Relaxed point defects in LuIn3O6 (P1)

Each is one defect in a periodic cell, named by the atoms that it adds and removes. Nearby atoms may have rearranged, and its site needn't be the most stable one. Unless it was free, the lattice is the bulk crystal's, which may come from another functional.

O in place of one In atom (In23Lu8O49, charge -1), loosely relaxed in r2SCAN:
80
Lattice="-5.8788 4.1343 -7.2479 5.8495 -4.1975 -7.2481 -5.9194 -8.3326 -0.0007" pbc="T T T"
Lu -0.033 -0.066 -14.373
O -5.01 -6.976 -13.132
O -0.756 -1.357 -12.788
In -5.722 -5.019 -12.681
In -3.046 -6.876 -12.515
O -3.522 -4.699 -12.475
O -0.421 -3.734 -11.026
O -3.426 -2.134 -11.042
O -2.431 0.485 -11.001
In -8.386 -5.771 -10.903
O -1.812 -6.27 -10.804
O -6.292 -5.49 -10.741
Lu -2.58 -4.063 -10.658
O -5.482 -8.199 -10.47
O -4.026 -8.175 -10.482
O 2.323 -2.839 -9.386
O -6.512 -2.725 -9.371
Lu -2.521 -0.858 -9.401
O -0.043 -0.707 -9.364
O -3.8 -5.085 -9.132
In 0.217 -2.978 -9.065
In -8.65 -2.878 -9.061
In -5.665 1.292 -9.076
O -1.822 -8.962 -9.017
In -2.798 -7.018 -9
O -4.628 -0.643 -8.972
O 0.655 -5.081 -8.829
O -8.18 -4.986 -8.773
In 2.915 -4.881 -8.812
In -5.945 -4.798 -8.849
O -1.908 -2.924 -8.757
In -3.027 -10.02 -7.495
In -5.916 -1.683 -7.521
O 0.648 -8.276 -7.408
O -1.743 -6.007 -7.409
O -2.16 0.059 -7.445
O -6.733 0.354 -7.417
O -4.629 2.276 -7.439
O -3.836 -7.911 -7.313
Lu -2.957 -4.165 -7.251
In -5.907 -8.292 -7.181
O 2.566 -6.238 -7.157
O -6.245 -6.186 -7.122
O -5.111 -3.63 -7.105
O 3.691 -3.614 -7.13
O -8.026 -2.095 -7.117
O 0.744 -2.064 -7.141
In 0.365 -6.156 -6.999
In -8.48 -6.129 -7.023
O -2.029 -9.33 -5.762
O -2.129 -2.833 -5.757
In -2.563 -7.183 -5.65
O -4.925 -1.04 -5.729
In -5.529 1.111 -5.72
O 0.93 -4.574 -5.58
In -5.737 -4.909 -5.451
O -7.957 -4.579 -5.484
In -2.753 -0.783 -5.473
O -3.546 -5.278 -5.352
In 3.126 -4.905 -5.442
In 0.01 -2.689 -5.205
O -0.601 -0.536 -5.184
O -3.382 1.255 -5.156
O -0.463 -7.015 -5.144
In -2.935 -3.742 -3.872
O -3.358 -7.794 -3.778
O -6.372 -6.244 -3.823
O -5.182 -3.662 -3.765
In -5.506 -1.578 -3.659
Lu -8.486 -5.762 -3.648
Lu 0.366 -5.683 -3.648
O 1.242 -1.942 -3.556
O -0.841 -3.828 -3.482
O -3.278 -1.6 -3.488
Lu -5.503 -8.208 -3.359
Lu -5.513 -5.069 -2.054
O -3.246 -4.864 -2.089
O -0.844 -0.924 -1.885
O -4.941 -7.099 -1.517
In -2.953 -4.145 -0.027

O in place of one In atom (In23Lu8O49, charge -3), loosely relaxed in r2SCAN:
80
Lattice="-5.8788 4.1343 -7.2479 5.8495 -4.1975 -7.2481 -5.9194 -8.3326 -0.0007" pbc="T T T"
Lu -5.928 -8.387 -14.478
O -4.964 -7.298 -12.995
O -0.625 -1.231 -12.592
In -3.006 -6.858 -12.486
O -3.228 -4.731 -12.531
In -5.886 -7.913 -11.164
O -0.4 -3.704 -11.018
O -3.375 -2.132 -11.041
O -2.25 0.425 -11.04
Lu -2.632 -9.9 -10.886
In -8.392 -5.759 -10.916
Lu -5.491 -1.528 -10.835
O -3.795 -8.07 -10.679
O -1.688 -6.24 -10.749
Lu -2.576 -4.109 -10.662
O -6.314 -5.98 -10.514
O -6.431 -2.837 -9.378
O 2.324 -2.825 -9.386
O -0.278 -0.779 -9.357
Lu -2.524 -0.948 -9.343
In -2.773 -7.095 -9.079
O -3.805 -5.136 -9.147
In -8.601 -2.905 -9.109
In 0.185 -2.905 -9.072
O -1.775 -9.053 -8.962
In -5.684 1.29 -9.048
O -4.649 -0.65 -8.944
O -8.208 -5.003 -8.777
O 0.672 -5.014 -8.799
In -5.93 -4.881 -8.824
In 2.907 -4.865 -8.821
O -1.965 -2.99 -8.72
O 0.781 -8.097 -7.666
In -3.036 -10.062 -7.488
In -5.925 -1.725 -7.496
O -3.908 -7.946 -7.449
O -1.751 -6.126 -7.445
O -2.253 0.034 -7.402
O -6.728 0.352 -7.372
O -4.664 2.262 -7.412
Lu -2.956 -4.275 -7.253
In -0.045 -0.043 -7.293
O 2.671 -6.213 -7.157
O -8.014 -2.164 -7.172
O -6.28 -6.26 -7.131
O -5.098 -3.655 -7.119
O 3.733 -3.649 -7.115
O 0.74 -2.128 -7.115
In 0.378 -6.182 -7.019
In -8.489 -6.138 -7.01
O -2.143 -2.896 -5.753
O -2.333 -9.365 -5.688
In -2.711 -7.293 -5.725
O -4.924 -1.057 -5.71
In -5.524 1.098 -5.692
O 0.977 -4.607 -5.564
In 3.122 -4.966 -5.465
In -5.776 -4.929 -5.469
O -7.906 -4.599 -5.545
O -3.705 -5.349 -5.429
In -2.758 -0.812 -5.445
In 0.019 -2.73 -5.191
O -0.596 -0.582 -5.215
O -0.322 -7.116 -5.138
O -3.391 1.256 -5.126
O -1.323 -5.998 -4.79
In -2.918 -3.849 -3.924
O -3.404 -7.808 -3.751
O -6.383 -6.277 -3.835
O -5.152 -3.682 -3.78
In -5.465 -1.583 -3.611
O 1.273 -1.993 -3.524
O -3.26 -1.632 -3.475
Lu -5.512 -8.223 -3.393
O -0.825 -3.749 -3.432
Lu -5.487 -5.079 -2.069
O -3.174 -4.948 -2.149
O -0.847 -0.92 -1.918
O -4.928 -7.118 -1.508
In -2.986 -4.176 -0.039

O in place of one In atom (In23Lu8O49, charge -5), loosely relaxed in r2SCAN:
80
Lattice="-5.8788 4.1343 -7.2479 5.8495 -4.1975 -7.2481 -5.9194 -8.3326 -0.0007" pbc="T T T"
O -5.436 -6.966 -13.03
In -3.126 -7.042 -12.663
O -0.581 -1.245 -12.658
O -3.577 -4.814 -12.532
In -6.036 -7.837 -11.164
O -0.415 -3.705 -11.096
O -3.442 -2.192 -11.116
O -2.226 0.331 -11.072
O -3.865 -8.081 -10.837
O -1.727 -6.211 -10.842
O -5.831 -5.784 -10.722
Lu -2.588 -4.139 -10.727
O -6.503 -2.805 -9.401
O 2.336 -2.802 -9.431
Lu -2.554 -0.905 -9.395
O -0.259 -0.747 -9.37
In -2.832 -7.073 -9.155
O -1.79 -8.974 -9.058
O -3.738 -5.096 -9.141
In 0.211 -2.869 -9.145
O -4.675 -0.73 -9.02
O -7.995 -5.126 -8.91
O 0.67 -5.024 -8.86
In -5.935 -4.873 -8.893
In -8.703 -3.127 -8.926
In 2.923 -4.844 -8.843
O -1.931 -2.976 -8.823
In -2.992 -10.033 -7.522
O 0.653 -8.265 -7.455
O -1.739 -6.071 -7.475
In -5.907 -1.73 -7.547
O -2.237 0.07 -7.463
O -4.686 1.993 -7.546
O -3.873 -7.927 -7.446
O -6.77 0.358 -7.422
In -5.952 -8.34 -7.325
Lu -11.644 -4.301 -7.279
Lu -2.909 -4.205 -7.303
O 2.584 -6.253 -7.177
O 3.692 -3.661 -7.158
O -5.031 -3.644 -7.156
O 0.778 -2.118 -7.165
O -6.186 -6.243 -7.145
In 0.347 -6.173 -7.059
In -8.504 -5.973 -7.085
O -7.936 -2.032 -7.115
O -9.533 -4.107 -7.019
O -1.999 -9.229 -5.92
O -2.12 -2.823 -5.792
O -4.895 -1.048 -5.759
In -5.494 1.093 -5.78
In -2.623 -7.255 -5.649
O 0.914 -4.629 -5.616
In -5.627 -4.989 -5.492
In 3.122 -4.923 -5.498
In -2.723 -0.74 -5.507
In 0.045 -9.101 -5.424
O -3.478 -5.266 -5.421
O -7.634 -4.547 -5.386
In 0.013 -2.716 -5.252
O -0.583 -0.519 -5.287
O -0.481 -7.027 -5.166
O -3.374 1.303 -5.174
O -6.33 -6.295 -3.86
In -2.944 -3.783 -3.879
O -3.468 -7.51 -3.76
O -5.112 -3.661 -3.794
Lu 0.341 -5.751 -3.663
Lu -8.422 -5.689 -3.711
In -5.487 -1.572 -3.691
O 1.077 -2.049 -3.61
Lu -5.422 -8.272 -3.455
O -0.901 -3.963 -3.537
O -3.257 -1.587 -3.518
Lu -5.501 -5.096 -2.116
O -3.253 -4.91 -2.077
In 0.158 -2.919 -1.928
O -0.864 -0.964 -1.912
O -5.099 -7.088 -1.601
In -2.968 -4.192 -0.057

O in place of one In atom (In23Lu8O49, charge -2, atomic moments summing to 0.9 μB), loosely relaxed in r2SCAN:
80
Lattice="-5.8788 4.1343 -7.2479 5.8495 -4.1975 -7.2481 -5.9194 -8.3326 -0.0007" pbc="T T T"
Lu -5.94 -8.392 -14.473
O -4.969 -7.292 -13.004
O -0.642 -1.218 -12.594
In -3.018 -6.843 -12.48
O -3.236 -4.711 -12.528
In -5.89 -7.883 -11.174
O -2.268 0.448 -11.057
O -0.404 -3.682 -11.036
O -3.359 -2.101 -11.032
Lu -2.63 -9.867 -10.898
In -8.414 -5.745 -10.917
Lu -5.444 -1.532 -10.794
O -3.796 -8.04 -10.682
O -1.685 -6.217 -10.739
Lu -2.568 -4.092 -10.665
O -6.323 -5.939 -10.537
O -6.438 -2.822 -9.359
O 2.33 -2.799 -9.395
O -0.282 -0.751 -9.368
Lu -2.515 -0.918 -9.342
In -2.759 -7.069 -9.081
O -3.79 -5.124 -9.134
In -8.629 -2.905 -9.072
In 0.188 -2.87 -9.102
O -1.777 -9.024 -8.961
O -4.651 -0.649 -8.944
O -8.208 -4.997 -8.78
O 0.669 -4.981 -8.846
In -5.927 -4.884 -8.818
In 2.908 -4.836 -8.836
O -1.958 -2.966 -8.722
O 0.76 -8.066 -7.661
In -3.037 -10.059 -7.504
O -3.941 -7.941 -7.502
In -5.936 -1.721 -7.482
O -2.259 0.063 -7.405
O -6.735 0.362 -7.385
O -4.667 2.266 -7.426
O -1.74 -6.115 -7.35
Lu -2.949 -4.234 -7.256
In -0.069 -0.042 -7.301
O 2.655 -6.191 -7.172
O -8.022 -2.149 -7.159
O -6.26 -6.248 -7.116
In 0.393 -6.138 -7.114
O -5.085 -3.654 -7.102
O 3.712 -3.645 -7.112
O 0.738 -2.136 -7.121
In -8.491 -6.111 -7.002
In -2.899 -7.307 -5.761
O -2.387 -9.34 -5.693
O -2.149 -2.87 -5.745
O -4.921 -1.038 -5.721
In -5.526 1.122 -5.705
O 0.867 -4.698 -5.569
In 3.106 -4.961 -5.471
In -5.754 -4.921 -5.461
O -7.892 -4.577 -5.546
In -2.758 -0.782 -5.452
O -3.608 -5.332 -5.38
In 0.003 -2.73 -5.211
O -0.595 -0.569 -5.225
O -3.395 1.279 -5.127
O 0.028 -7.453 -5.004
O -1.102 -6.707 -4.732
In -2.938 -3.786 -3.888
O -6.373 -6.259 -3.836
O -5.15 -3.667 -3.786
O -3.442 -7.791 -3.733
In -5.47 -1.56 -3.644
O -0.834 -3.833 -3.474
O 1.24 -2.008 -3.54
O -3.26 -1.608 -3.481
Lu -5.542 -8.221 -3.385
Lu -5.494 -5.073 -2.069
O -3.187 -4.934 -2.132
O -0.86 -0.937 -1.919
In 0.179 -2.853 -1.813
O -4.952 -7.11 -1.5
In -2.988 -4.161 -0.031

O in place of one In atom (In23Lu8O49, charge -4, atomic moments summing to 0.9 μB), loosely relaxed in r2SCAN:
80
Lattice="-5.8788 4.1343 -7.2479 5.8495 -4.1975 -7.2481 -5.9194 -8.3326 -0.0007" pbc="T T T"
O -5.281 -7.012 -13.049
O -0.564 -1.227 -12.658
In -3.041 -7.007 -12.61
O -3.58 -4.802 -12.51
In -6.014 -7.871 -11.168
O -0.417 -3.707 -11.09
O -3.433 -2.182 -11.118
O -2.21 0.338 -11.07
O -1.73 -6.218 -10.851
O -3.855 -8.08 -10.825
O -5.948 -5.802 -10.722
Lu -2.586 -4.122 -10.714
O -6.517 -2.807 -9.406
O 2.337 -2.815 -9.418
Lu -2.55 -0.896 -9.399
O -0.252 -0.761 -9.367
O -3.769 -5.098 -9.158
O -1.795 -8.97 -9.052
In -2.842 -7.071 -9.141
In 0.208 -2.884 -9.13
In -8.713 -2.983 -8.997
O -4.676 -0.736 -9.022
O 0.668 -5.037 -8.862
In -5.959 -4.864 -8.899
O -8.106 -5.033 -8.813
In 2.921 -4.853 -8.848
O -1.941 -2.977 -8.818
In -2.988 -10.042 -7.512
O -1.745 -6.073 -7.483
In -5.901 -1.722 -7.546
O -2.241 0.072 -7.457
O -4.675 2.025 -7.525
O 0.666 -8.27 -7.449
O -3.869 -7.932 -7.424
O -6.759 0.372 -7.421
In -5.947 -8.353 -7.324
Lu -2.924 -4.209 -7.308
Lu -5.755 4.021 -7.316
O -6.216 -6.241 -7.179
O 2.586 -6.244 -7.173
O -5.061 -3.659 -7.163
O 3.721 -3.669 -7.162
O 0.783 -2.124 -7.161
In 0.344 -6.171 -7.056
O -9.521 -4.053 -7.085
O -7.937 -2.015 -7.108
In -8.5 -6.047 -7.023
O -1.963 -9.259 -5.923
O -2.124 -2.835 -5.799
O -4.899 -1.053 -5.758
In -5.498 1.09 -5.767
In -2.605 -7.27 -5.658
O 0.916 -4.63 -5.615
In -5.636 -5.001 -5.494
In 3.12 -4.907 -5.493
In -2.727 -0.761 -5.503
In 0.072 -9.123 -5.435
O -3.487 -5.276 -5.436
O -7.68 -4.592 -5.426
O -0.589 -0.523 -5.286
O -0.467 -7.038 -5.171
In 0.015 -2.718 -5.247
O -3.381 1.287 -5.155
O -6.341 -6.292 -3.868
In -2.944 -3.789 -3.903
O -3.465 -7.501 -3.779
O -5.124 -3.667 -3.806
Lu 0.344 -5.75 -3.676
Lu -8.432 -5.704 -3.684
In -5.484 -1.576 -3.691
O 1.097 -2.052 -3.608
Lu -5.408 -8.278 -3.462
O -0.895 -3.956 -3.536
O -3.258 -1.603 -3.517
Lu -5.515 -5.084 -2.117
O -3.251 -4.89 -2.078
In 0.182 -2.92 -1.925
O -0.861 -0.973 -1.928
O -5.107 -7.072 -1.61
In -2.961 -4.171 -0.041

Lu in place of one O atom (In24Lu9O47, charge +1), loosely relaxed in r2SCAN:
80
Lattice="-5.8788 4.1343 -7.2479 5.8495 -4.1975 -7.2481 -5.9194 -8.3326 -0.0007" pbc="T T T"
In -2.998 -4.233 -14.412
O -5.243 -6.98 -13.001
O -0.605 -1.168 -12.61
In -3.093 -6.686 -12.407
O -3.707 -4.57 -12.345
In -5.932 -7.963 -11.166
O -2.224 0.485 -11.05
O -0.41 -3.658 -11.006
O -3.391 -2.076 -11.034
Lu -2.675 -9.859 -10.885
O -3.828 -7.957 -10.773
O -6.347 -5.812 -10.779
In 0.353 -5.769 -10.845
O -1.729 -6.129 -10.701
Lu -2.536 -4.022 -10.612
O 2.322 -2.799 -9.385
Lu -2.472 -0.92 -9.373
O -0.238 -0.743 -9.351
O -6.48 -2.751 -9.167
In -2.757 -7.06 -9.064
O -3.757 -5.096 -9.117
O -4.573 -0.482 -9.091
O -1.807 -8.987 -8.968
In -5.786 -5.032 -8.998
In 0.197 -2.898 -9.048
O 0.655 -5.019 -8.783
In 2.862 -4.844 -8.783
O -8.202 -4.866 -8.737
O -1.979 -2.959 -8.706
In -3.036 -10.054 -7.506
In -5.47 -1.462 -7.531
O 0.623 -8.237 -7.381
O -3.857 -7.927 -7.402
O -1.742 -6.008 -7.416
O -2.245 -0.052 -7.39
O -4.693 2.264 -7.431
In -0.002 -0.054 -7.279
O -6.724 0.296 -7.314
O -6.266 -6.228 -7.232
Lu -2.955 -4.189 -7.208
Lu -7.393 -3.583 -7.213
In -8.559 -6.35 -7.064
O 2.6 -6.257 -7.12
O 3.714 -3.648 -7.108
O 0.776 -2.119 -7.097
In 0.352 -6.127 -6.991
O -5.231 -3.657 -6.989
O -2.064 -9.359 -5.754
In -2.594 -7.218 -5.787
O -2.152 -2.838 -5.725
O -7.849 -4.771 -5.58
O -4.852 -0.991 -5.63
In -5.509 1.162 -5.634
In 0.061 -9.07 -5.477
In 3.103 -4.937 -5.471
O 0.927 -4.619 -5.53
In -2.714 -0.77 -5.354
O -3.49 -5.322 -5.289
In -5.603 -5.177 -5.346
In -0.017 -2.73 -5.214
O -0.586 -0.539 -5.225
O -0.555 -7.034 -5.058
O -3.392 1.281 -5.122
O -3.514 -7.876 -3.979
O -5.184 -3.698 -3.754
In -2.955 -3.691 -3.845
In -2.658 -9.909 -3.711
O -6.415 -6.277 -3.745
Lu 0.368 -5.699 -3.638
O -0.873 -3.878 -3.46
O 1.195 -1.997 -3.537
Lu -5.612 -8.243 -3.377
O -3.281 -1.592 -3.425
In -2.848 -6.808 -2.348
Lu -5.547 -5.032 -2.017
O -3.248 -4.759 -1.997
O -0.892 -0.918 -1.873
In 0.093 -2.822 -1.83
O -4.907 -7.083 -1.547
Lu -5.898 -8.304 -0.009

Lu in place of one O atom (In24Lu9O47, charge +3), loosely relaxed in r2SCAN:
80
Lattice="-5.8788 4.1343 -7.2479 5.8495 -4.1975 -7.2481 -5.9194 -8.3326 -0.0007" pbc="T T T"
O -5.221 -7.022 -13.049
O -0.676 -1.199 -12.603
In -3.116 -6.822 -12.507
O -3.665 -4.7 -12.426
In -5.934 -7.924 -11.206
O -2.235 0.56 -11.215
O -3.446 -2.071 -11.082
O -0.492 -3.672 -11.007
O -3.826 -8.054 -10.86
Lu -2.699 -9.89 -10.79
O -1.809 -6.165 -10.779
In 0.276 -5.755 -10.792
Lu -5.61 -1.604 -10.812
O -6.275 -5.799 -10.72
Lu -2.662 -4.06 -10.628
Lu -2.492 -0.765 -9.612
O 2.254 -2.817 -9.406
O -0.302 -0.72 -9.384
O -6.621 -2.781 -9.178
In -2.862 -7.117 -9.104
O -3.854 -5.163 -9.098
In 0.111 -2.87 -9.061
O -1.857 -9.024 -8.944
O -8.237 -5.05 -8.874
O -4.613 -0.724 -8.917
In -5.978 -4.883 -8.84
In 2.809 -4.844 -8.762
O 0.55 -4.983 -8.75
O -2.183 -2.851 -8.665
In -3.103 -10.042 -7.462
O 0.571 -8.271 -7.397
O -3.918 -7.951 -7.369
O -1.746 -6.237 -7.443
O -2.331 -0.037 -7.395
O -4.736 2.231 -7.432
In 2.761 -8.354 -7.259
Lu 5.763 -4.226 -7.262
In -3.653 -1.748 -7.276
In -0.074 -0.035 -7.285
O -6.828 0.198 -7.305
O 2.526 -6.26 -7.157
Lu -2.859 -4.459 -7.242
Lu -6.52 -2.024 -7.153
O -6.327 -6.238 -7.146
In -8.536 -6.098 -7.084
O 3.633 -3.643 -7.128
O -4.918 -3.545 -7.121
O 0.682 -2.114 -7.115
In 0.312 -6.171 -6.964
O -7.577 -4.018 -6.088
O -2.312 -2.745 -5.79
O -2.103 -9.361 -5.716
In -2.651 -7.26 -5.674
O -4.921 -1.021 -5.708
In -5.586 1.127 -5.696
In -5.706 -4.961 -5.454
In 3.022 -4.949 -5.525
O 0.845 -4.633 -5.519
In 0.051 -9.1 -5.449
O -3.558 -5.331 -5.345
In -0.045 -2.729 -5.198
O -0.581 -0.551 -5.2
O -3.388 1.438 -5.178
O -0.559 -7.06 -5.046
In -2.634 -0.521 -5.009
O -6.468 -6.235 -3.868
In -3.015 -3.754 -3.864
O -3.458 -7.803 -3.78
O -5.208 -3.651 -3.767
In -2.65 -9.858 -3.672
O -0.92 -3.864 -3.486
O 1.177 -2.029 -3.51
Lu -5.567 -8.229 -3.364
O -3.359 -1.593 -3.387
Lu -5.582 -5.047 -2.062
O -3.291 -4.901 -2.069
O -0.935 -0.973 -1.906
In -2.925 -7.051 -1.839
In 0.088 -2.931 -1.783
O -5.072 -7.1 -1.517

Lu in place of one O atom (In24Lu9O47, charge +5), loosely relaxed in r2SCAN:
80
Lattice="-5.8788 4.1343 -7.2479 5.8495 -4.1975 -7.2481 -5.9194 -8.3326 -0.0007" pbc="T T T"
O -5.132 -7.013 -13.025
In -5.666 -4.978 -12.71
O -0.641 -1.084 -12.58
In -3.086 -6.849 -12.461
O -3.544 -4.726 -12.453
In -5.949 -7.905 -11.165
O -0.382 -3.684 -11.131
O -3.414 -2.09 -11.062
O -2.272 0.518 -11.024
Lu -2.656 -9.847 -10.916
O -1.713 -6.213 -10.805
O -6.265 -5.794 -10.798
In 0.385 -5.622 -10.762
O -3.863 -7.987 -10.688
Lu -2.568 -4.039 -10.664
O 2.336 -2.762 -9.414
Lu -2.587 -0.896 -9.377
O -0.306 -0.769 -9.445
O -6.362 -2.849 -9.231
In -2.815 -7.012 -9.069
In 0.224 -2.854 -9.127
O -3.836 -4.99 -9.003
In -5.959 -4.92 -8.97
O -4.692 -0.588 -8.963
In -5.692 1.318 -9.041
O -1.834 -8.949 -8.944
O -8.203 -4.963 -8.946
O 0.658 -4.938 -8.755
In 2.87 -4.79 -8.8
O -1.915 -2.931 -8.794
In -6.006 -1.515 -7.577
In -3.032 -10.039 -7.505
In -0.104 -0.115 -7.493
O 0.682 -8.233 -7.369
O -1.69 -6.038 -7.363
O -2.251 0.099 -7.431
O -4.656 2.368 -7.442
Lu -0.104 -12.479 -7.223
In 2.91 -8.318 -7.244
O -3.937 -7.76 -7.209
O 2.627 -6.215 -7.155
O -6.263 -6.108 -7.201
Lu -2.714 -4.161 -7.246
O -6.686 0.451 -7.236
In -8.5 -6.069 -7.07
O 3.681 -3.614 -7.109
O -8.028 -2.092 -7.1
O 0.783 -2.051 -7.141
In 0.454 -6.115 -6.995
In -2.286 -7.308 -5.769
O -5.021 -1.986 -5.823
O -1.991 -9.384 -5.749
O -2.027 -2.756 -5.711
In -5.509 1.328 -5.68
O -3.975 -4.885 -5.572
O -8.011 -4.537 -5.583
In -5.049 -6.701 -5.543
In 3.081 -4.897 -5.461
O 0.924 -4.572 -5.536
In -2.686 -0.729 -5.481
Lu -5.933 -3.908 -5.277
O -0.433 -0.258 -5.289
In 0.077 -2.661 -5.214
O -3.435 1.246 -5.174
O -0.365 -7.062 -5.064
O -3.524 -7.549 -4.045
O -6.285 -6.08 -3.9
In -2.914 -3.594 -3.783
In -2.62 -9.873 -3.72
Lu 0.368 -5.653 -3.617
O 1.217 -1.886 -3.542
O -3.271 -1.437 -3.543
O -0.834 -3.782 -3.45
O -5.107 -3.49 -3.392
Lu -5.614 -8.25 -3.232
O -3.166 -4.885 -2.082
Lu -5.509 -5.047 -1.971
In -2.749 -6.984 -1.816
O -0.91 -0.946 -1.845
O -4.908 -7.115 -1.512

Lu in place of one O atom (In24Lu9O47, charge -1), loosely relaxed in r2SCAN:
80
Lattice="-5.8788 4.1343 -7.2479 5.8495 -4.1975 -7.2481 -5.9194 -8.3326 -0.0007" pbc="T T T"
O -5.241 -6.981 -13.058
In -3.033 -6.755 -12.586
O -0.654 -1.123 -12.6
O -3.651 -4.579 -12.426
In -5.924 -7.986 -11.196
O -0.444 -3.614 -11.016
O -3.423 -2.078 -11.017
O -2.265 0.491 -11.005
Lu -2.651 -9.833 -10.939
O -6.274 -5.921 -10.851
O -3.804 -7.976 -10.836
O -1.707 -6.144 -10.757
Lu -5.575 -1.687 -10.721
Lu -2.571 -4.046 -10.627
O -5.99 -3.311 -9.441
O 2.311 -2.768 -9.402
Lu -2.548 -0.913 -9.34
O -0.262 -0.743 -9.35
In -2.709 -7.086 -9.09
O -3.656 -5.2 -9.126
In 0.172 -2.89 -9.059
O -1.836 -9.005 -8.987
In -5.679 -5.327 -9.004
O -4.63 -0.474 -8.965
O -8.016 -5.259 -8.798
O 0.62 -5.004 -8.798
In 2.835 -4.822 -8.791
O -1.996 -2.959 -8.716
In -3.036 -10.048 -7.489
Lu -7.205 -3.651 -7.468
O 0.557 -8.208 -7.368
O -3.825 -7.975 -7.392
O -1.765 -6.046 -7.396
In -5.893 -1.298 -7.416
O -2.216 -0.071 -7.368
O -4.643 2.368 -7.422
Lu -0.092 -12.475 -7.277
In 2.864 -8.241 -7.185
O -6.143 -6.37 -7.173
Lu -2.964 -4.196 -7.207
In 0.013 -0.13 -7.25
O -6.817 0.717 -7.247
In -8.51 -6.357 -7.054
O 2.502 -6.161 -7.102
O 3.667 -3.639 -7.093
O 0.769 -2.166 -7.074
In 0.306 -6.091 -6.95
O -5.089 -3.855 -6.974
O -2.08 -9.371 -5.701
In -2.593 -7.234 -5.713
O -7.781 -4.783 -5.703
O -2.139 -2.842 -5.718
O -4.844 -0.879 -5.641
In -5.486 1.254 -5.616
In 0.085 -9.074 -5.466
O 0.88 -4.625 -5.455
In -5.564 -5.162 -5.384
In 3.038 -4.9 -5.422
In -2.733 -0.775 -5.384
O -3.419 -5.333 -5.221
O -0.6 -0.57 -5.192
O -0.54 -7.029 -5.084
In -0.021 -2.753 -5.146
O -3.379 1.307 -5.112
O -3.514 -7.843 -3.885
O -6.404 -6.233 -3.801
In -2.954 -3.664 -3.85
O -5.201 -3.648 -3.827
In -5.505 -1.532 -3.661
In -2.622 -9.871 -3.619
O 1.2 -1.964 -3.52
Lu -5.601 -8.19 -3.382
O -0.89 -3.886 -3.399
O -3.293 -1.554 -3.439
In -2.966 -6.658 -2.115
Lu -5.586 -4.933 -2.045
O -3.396 -4.483 -1.969
O -0.918 -0.895 -1.905
In 0.128 -2.778 -1.815
O -5.133 -6.976 -1.558

Lu in place of one O atom (In24Lu9O47, charge +2, atomic moments summing to 0.7 μB), loosely relaxed in r2SCAN:
80
Lattice="-5.8788 4.1343 -7.2479 5.8495 -4.1975 -7.2481 -5.9194 -8.3326 -0.0007" pbc="T T T"
In -3 -4.202 -14.434
O -5.2 -6.996 -12.999
O -0.61 -1.165 -12.609
In -3.098 -6.732 -12.355
O -3.661 -4.616 -12.391
In -5.937 -7.971 -11.161
O -0.407 -3.657 -11.005
O -3.4 -2.09 -11.046
O -2.226 0.481 -11.043
Lu -2.685 -9.876 -10.854
O -6.344 -5.814 -10.79
In 0.359 -5.759 -10.846
O -3.841 -7.978 -10.732
O -1.726 -6.149 -10.715
Lu -2.531 -4.028 -10.627
O 2.313 -2.802 -9.374
Lu -2.486 -0.927 -9.37
O -0.25 -0.739 -9.343
O -6.544 -2.729 -9.171
In -2.754 -7.062 -9.051
O -3.758 -5.097 -9.122
O -4.591 -0.509 -9.078
O -1.807 -8.989 -8.953
In -5.782 -5.051 -9.009
In 0.19 -2.897 -9.042
O 0.653 -5.018 -8.787
O -8.207 -4.875 -8.758
In 2.863 -4.837 -8.788
O -1.981 -2.964 -8.717
In -3.046 -10.052 -7.496
In -5.514 -1.448 -7.517
O 0.637 -8.231 -7.388
O -3.866 -7.917 -7.388
O -1.736 -6.017 -7.414
O -2.246 -0.044 -7.395
O -4.698 2.262 -7.434
In -0.009 -0.052 -7.275
O -6.734 0.321 -7.32
O -6.293 -6.2 -7.2
Lu -2.931 -4.194 -7.213
Lu -7.348 -3.647 -7.235
In -8.576 -6.351 -7.059
O 2.598 -6.239 -7.125
O 3.714 -3.642 -7.104
O 0.772 -2.114 -7.096
In 0.358 -6.12 -6.993
O -5.207 -3.642 -7.018
O -2.05 -9.358 -5.761
In -2.582 -7.221 -5.781
O -2.154 -2.834 -5.728
O -4.85 -0.981 -5.637
In -5.51 1.167 -5.631
In 0.081 -9.082 -5.49
In 3.097 -4.93 -5.47
O -7.886 -4.689 -5.541
O 0.923 -4.611 -5.533
In -2.711 -0.766 -5.36
O -3.481 -5.323 -5.291
In -5.589 -5.165 -5.33
In -0.018 -2.723 -5.218
O -0.584 -0.536 -5.226
O -0.537 -7.045 -5.058
O -3.384 1.293 -5.124
O -3.491 -7.872 -3.962
O -6.419 -6.27 -3.753
O -5.171 -3.693 -3.755
In -2.948 -3.687 -3.849
In -2.656 -9.916 -3.736
Lu 0.371 -5.684 -3.649
O -0.872 -3.868 -3.466
O 1.2 -1.994 -3.539
Lu -5.609 -8.245 -3.385
O -3.279 -1.588 -3.429
In -2.875 -6.835 -2.31
Lu -5.552 -5.024 -2.019
O -3.235 -4.789 -2.01
O -0.888 -0.912 -1.878
In 0.098 -2.821 -1.837
O -4.908 -7.081 -1.548
Lu -5.907 -8.306 -0.006
